Relaxed structures: F-43m SiGe(110) on P-3m1 BaMg2P2(0001)

4 cells of SiGe(110) on 5 of BaMg2P2(0001), with [1-10] along [1-100]; the film is strained by −1.7% and −3.7% in the plane and +1.7% along its normal. The learned potential PET-MAD placed the film on the substrate, for up to three pairs of terminations. DFT then relaxed up to 6 Å on each side of the interface, with the rest of the substrate held and the rest of the film rigid, and the same atoms of each slab alone.

The interface (Ba15Ge48H8Mg30P30Si48), relaxed in r2SCAN+rVV10:
179
Lattice="0 7.5345 0 -10.8751 -3.7672 0 0 0 60.48" pbc="T T F"
Mg -8.706 -2.51 7.248
Mg -6.531 1.257 7.248
Mg -2.181 1.257 7.248
Mg -4.356 5.025 7.248
Mg -0.006 5.025 7.248
P -6.529 -1.256 7.8
P -8.704 2.511 7.8
P -4.354 2.511 7.8
P -0.004 2.511 7.8
P -2.179 6.279 7.8
Ba -10.874 -3.764 9.981
Ba -8.699 0.003 9.981
Ba -4.349 0.003 9.981
Ba -6.524 3.77 9.981
Ba -2.174 3.77 9.981
P -8.7 -2.511 12.066
P -6.525 1.256 12.066
P -2.175 1.256 12.066
P -4.35 5.023 12.066
P 0 5.023 12.066
Mg -6.525 -1.256 12.825
Mg -8.7 2.511 12.825
Mg -4.35 2.511 12.825
Mg 0 2.511 12.825
Mg -2.175 6.279 12.825
Mg -8.7 -2.511 14.682
Mg -6.525 1.256 14.682
Mg -2.175 1.256 14.682
Mg -4.35 5.023 14.682
Mg 0 5.023 14.682
P -6.525 -1.256 15.441
P -8.7 2.511 15.441
P -4.35 2.511 15.441
P 0 2.511 15.441
P -2.175 6.279 15.441
Ba -8.7 0 17.543
Ba -4.35 0 17.543
Ba 0 0 17.543
Ba -6.525 3.767 17.543
Ba -2.175 3.767 17.543
P -8.7 -2.511 19.645
P -6.525 1.256 19.645
P -2.175 1.256 19.645
P -4.35 5.023 19.645
P 0 5.023 19.645
Mg -6.525 -1.256 20.403
Mg -8.7 2.511 20.403
Mg -4.35 2.511 20.403
Mg 0 2.511 20.403
Mg -2.175 6.279 20.403
Mg -8.7 -2.511 22.261
Mg -6.525 1.256 22.261
Mg -2.175 1.256 22.261
Mg -4.35 5.023 22.261
Mg 0 5.023 22.261
P -6.525 -1.256 23.02
P -8.7 2.511 23.02
P -4.35 2.511 23.02
P 0 2.511 23.02
P -2.175 6.279 23.02
Ba -10.854 -3.695 25.086
Ba -8.685 -0.071 25.051
Ba -4.306 0.034 25.12
Ba -6.571 3.765 25.127
Ba -2.262 3.733 25.187
P -10.857 1.268 26.691
P -6.561 1.222 26.814
P -2.428 1.308 27.514
P -8.707 -2.529 27.693
Mg -1.831 6.334 27.802
Mg -8.824 2.286 27.886
P -4.077 4.999 27.917
Mg -6.299 -1.064 27.996
Mg -10.78 -0.926 28.07
Mg -4.804 2.452 28.237
Si -2.462 1.266 29.916
Si -8.092 -2.606 29.965
Si -2.951 4.978 30.021
Ge -6.701 3.01 30.131
Si -8.37 1.266 30.226
Ge -1.294 3.275 30.19
Ge -1.337 6.782 30.299
Ge -6.953 -0.575 30.396
Ge -9.562 -2.528 31.984
Ge -4.057 1.236 31.953
Ge -4.154 4.989 32.123
Si -5.505 -0.63 32.202
Si -5.536 3.077 32.162
Si -0.088 3.157 32.205
Ge -9.532 1.253 32.265
Si -0.083 6.865 32.261
Si -8.248 -2.534 34.055
Si -2.827 1.246 34.069
Si -2.785 4.993 34.108
Ge -6.812 -0.658 34.184
Si -8.188 1.236 34.191
Ge -6.805 3.132 34.17
Ge -1.387 3.102 34.177
Ge -1.421 6.911 34.203
Ge -9.528 -2.529 36.133
Si -5.492 -0.645 36.134
Ge -9.528 1.239 36.133
Ge -4.09 1.239 36.133
Si -5.492 3.122 36.134
Si -0.055 3.122 36.134
Ge -4.09 5.006 36.133
Si -0.055 6.889 36.134
Si -8.211 -2.529 38.121
Ge -6.809 -0.645 38.121
Si -8.211 1.238 38.121
Si -2.774 1.238 38.121
Ge -6.809 3.122 38.121
Ge -1.371 3.122 38.121
Si -2.774 5.006 38.121
Ge -1.371 6.889 38.121
Ge -9.528 -2.529 40.109
Si -5.492 -0.645 40.109
Ge -9.528 1.239 40.109
Ge -4.09 1.239 40.109
Si -5.492 3.122 40.109
Si -0.055 3.122 40.109
Ge -4.09 5.006 40.109
Si -0.055 6.889 40.109
Si -8.211 -2.529 42.096
Ge -6.809 -0.645 42.096
Si -8.211 1.238 42.096
Si -2.774 1.238 42.096
Ge -6.809 3.122 42.096
Ge -1.371 3.122 42.096
Si -2.774 5.006 42.096
Ge -1.371 6.889 42.096
Ge -9.528 -2.529 44.084
Si -5.492 -0.645 44.084
Ge -9.528 1.239 44.084
Ge -4.09 1.239 44.084
Si -5.492 3.122 44.084
Si -0.055 3.122 44.084
Ge -4.09 5.006 44.084
Si -0.055 6.889 44.084
Si -8.211 -2.529 46.072
Ge -6.809 -0.645 46.072
Si -8.211 1.238 46.072
Si -2.774 1.238 46.072
Ge -6.809 3.122 46.072
Ge -1.371 3.122 46.072
Si -2.774 5.006 46.072
Ge -1.371 6.889 46.072
Ge -9.527 -2.528 48.053
Si -5.492 -0.643 48.056
Ge -9.527 1.239 48.053
Ge -4.089 1.239 48.053
Si -5.492 3.124 48.056
Si -0.055 3.124 48.056
Ge -4.089 5.007 48.053
Si -0.055 6.891 48.056
Si -8.215 -2.526 50.043
Ge -6.806 -0.642 50.04
Si -8.215 1.241 50.043
Si -2.777 1.241 50.043
Ge -6.806 3.125 50.04
Ge -1.369 3.125 50.04
Si -2.777 5.008 50.043
Ge -1.369 6.892 50.04
Ge -9.543 -2.522 52.008
Si -5.491 -0.639 52.021
Ge -9.543 1.245 52.008
Ge -4.106 1.245 52.008
Si -5.491 3.128 52.021
Si -0.054 3.128 52.021
Ge -4.106 5.012 52.008
Si -0.054 6.895 52.021
H -8.611 -2.52 53.23
H -6.409 -0.637 53.197
H -8.611 1.247 53.23
H -3.174 1.247 53.23
H -6.409 3.13 53.197
H -0.971 3.13 53.197
H -3.174 5.014 53.23
H -0.971 6.897 53.197

The strained slab of F-43m SiGe(110) alone (Ge48H8Si48), relaxed in r2SCAN+rVV10:
104
Lattice="0 7.5345 0 -10.8751 -3.7672 0 0 0 38.4" pbc="T T F"
Ge -6.561 -0.649 7.5
Ge -6.561 3.118 7.5
Ge -1.123 3.118 7.501
Ge -1.123 6.886 7.501
Si -7.769 -2.533 8.306
Si -7.769 1.235 8.305
Si -2.332 1.235 8.305
Si -2.332 5.002 8.305
Ge -9.56 -2.533 9.847
Si -5.554 -0.65 9.757
Ge -9.56 1.234 9.847
Ge -4.123 1.234 9.847
Si -5.553 3.117 9.757
Si -0.116 3.117 9.757
Ge -4.123 5.001 9.847
Si -0.116 6.884 9.757
Si -8.234 -2.533 11.847
Ge -6.82 -0.649 11.801
Si -8.235 1.234 11.847
Si -2.797 1.235 11.847
Ge -6.82 3.118 11.801
Ge -1.383 3.118 11.801
Si -2.797 5.002 11.847
Ge -1.383 6.886 11.801
Ge -9.563 -2.534 13.816
Si -5.527 -0.65 13.817
Ge -9.563 1.233 13.816
Ge -4.125 1.233 13.816
Si -5.527 3.117 13.817
Si -0.09 3.117 13.817
Ge -4.125 5.001 13.816
Si -0.09 6.884 13.817
Si -8.246 -2.534 15.804
Ge -6.844 -0.65 15.804
Si -8.246 1.233 15.804
Si -2.808 1.233 15.804
Ge -6.844 3.117 15.804
Ge -1.406 3.117 15.804
Si -2.808 5 15.804
Ge -1.406 6.884 15.804
Ge -9.563 -2.534 17.792
Si -5.527 -0.65 17.792
Ge -9.563 1.233 17.792
Ge -4.125 1.233 17.792
Si -5.527 3.117 17.792
Si -0.09 3.117 17.792
Ge -4.125 5.001 17.792
Si -0.09 6.884 17.792
Si -8.246 -2.534 19.78
Ge -6.844 -0.65 19.779
Si -8.246 1.233 19.78
Si -2.808 1.233 19.78
Ge -6.844 3.117 19.779
Ge -1.406 3.117 19.779
Si -2.808 5 19.78
Ge -1.406 6.884 19.779
Ge -9.563 -2.534 21.767
Si -5.527 -0.65 21.767
Ge -9.563 1.233 21.767
Ge -4.125 1.233 21.767
Si -5.527 3.117 21.767
Si -0.09 3.117 21.767
Ge -4.125 5.001 21.767
Si -0.09 6.884 21.767
Si -8.246 -2.534 23.755
Ge -6.844 -0.65 23.755
Si -8.246 1.233 23.755
Si -2.808 1.233 23.755
Ge -6.844 3.117 23.755
Ge -1.406 3.117 23.755
Si -2.808 5 23.755
Ge -1.406 6.884 23.755
Ge -9.561 -2.533 25.737
Si -5.527 -0.649 25.739
Ge -9.561 1.234 25.737
Ge -4.124 1.234 25.737
Si -5.527 3.118 25.739
Si -0.09 3.119 25.739
Ge -4.124 5.002 25.737
Si -0.09 6.886 25.739
Si -8.249 -2.531 27.726
Ge -6.841 -0.648 27.723
Si -8.249 1.236 27.726
Si -2.812 1.236 27.726
Ge -6.841 3.119 27.723
Ge -1.404 3.119 27.723
Si -2.812 5.003 27.726
Ge -1.404 6.887 27.723
Ge -9.578 -2.528 29.691
Si -5.526 -0.644 29.704
Ge -9.578 1.24 29.691
Ge -4.141 1.24 29.691
Si -5.526 3.123 29.704
Si -0.089 3.123 29.704
Ge -4.141 5.007 29.691
Si -0.089 6.89 29.704
H -8.646 -2.525 30.913
H -6.444 -0.642 30.88
H -8.646 1.242 30.913
H -3.208 1.242 30.913
H -6.444 3.125 30.88
H -1.006 3.125 30.88
H -3.208 5.009 30.913
H -1.006 6.892 30.88
